Relaxed crystal structures

Ga2AlAsSe3 (Cm), relaxed in r2SCAN:
{"group": "Cm", "cell": {"a": 13.092, "b": 3.892, "c": 6.836, "beta": 98.96}, "sites": [["Ga", "2a", 0, 0, 0], ["Ga", "2a", 0.4935, 0, 0.511], ["Al", "2a", 0.2296, 0, 0.7685], ["As", "2a", 0.4213, 0, 0.8188], ["Se", "2a", 0.1805, 0, 0.0788], ["Se", "2a", 0.6816, 0, 0.5522], ["Se", "2a", 0.9246, 0, 0.3138]]}

Ga2AlAsSe3 (P1), relaxed in r2SCAN:
{"group": "P1", "cell": {"a": 5.527, "b": 5.526, "c": 6.791, "alpha": 113.84, "beta": 114.35, "gamma": 89.84}, "sites": [["Ga", "1a", 0.2474, 0.7181, 0.481], ["Ga", "1a", 0.4817, 0.4824, 0.0069], ["Al", "1a", 0, 0, 0], ["As", "1a", 0.4088, 0.3436, 0.2734], ["Se", "1a", 0.0987, 0.6029, 0.7344], ["Se", "1a", 0.6179, 0.1192, 0.735], ["Se", "1a", 0.8627, 0.8759, 0.2508]]}

GaAl2P3 (Imm2), relaxed in r2SCAN:
{"group": "Imm2", "cell": {"a": 3.87, "b": 11.609, "c": 5.47}, "sites": [["Al", "4d", 0, 0.3334, 0], ["Ga", "2a", 0, 0, 0], ["P", "2b", 0, 0.5, 0.7497], ["P", "4d", 0, 0.1665, 0.75]]}

Ga2AlAsSe3 (Cm), relaxed in HSEsol:
{"group": "Cm", "cell": {"a": 12.967, "b": 3.858, "c": 6.766, "beta": 99.13}, "sites": [["Ga", "2a", 0, 0, 0], ["Ga", "2a", 0.4929, 0, 0.5084], ["Al", "2a", 0.2289, 0, 0.7669], ["As", "2a", 0.4214, 0, 0.8174], ["Se", "2a", 0.1815, 0, 0.0807], ["Se", "2a", 0.6814, 0, 0.5476], ["Se", "2a", 0.9227, 0, 0.3113]]}

Ga2AlAsSe3 (P1), relaxed in HSEsol:
{"group": "P1", "cell": {"a": 5.471, "b": 5.459, "c": 6.72, "alpha": 113.79, "beta": 114.43, "gamma": 89.77}, "sites": [["Ga", "1a", 0.2474, 0.7181, 0.481], ["Ga", "1a", 0.482, 0.4826, 0.007], ["Al", "1a", 0.0009, 0.001, 0.0008], ["As", "1a", 0.4146, 0.3423, 0.277], ["Se", "1a", 0.0954, 0.5992, 0.7321], ["Se", "1a", 0.6183, 0.1212, 0.7327], ["Se", "1a", 0.8612, 0.8794, 0.2535]]}
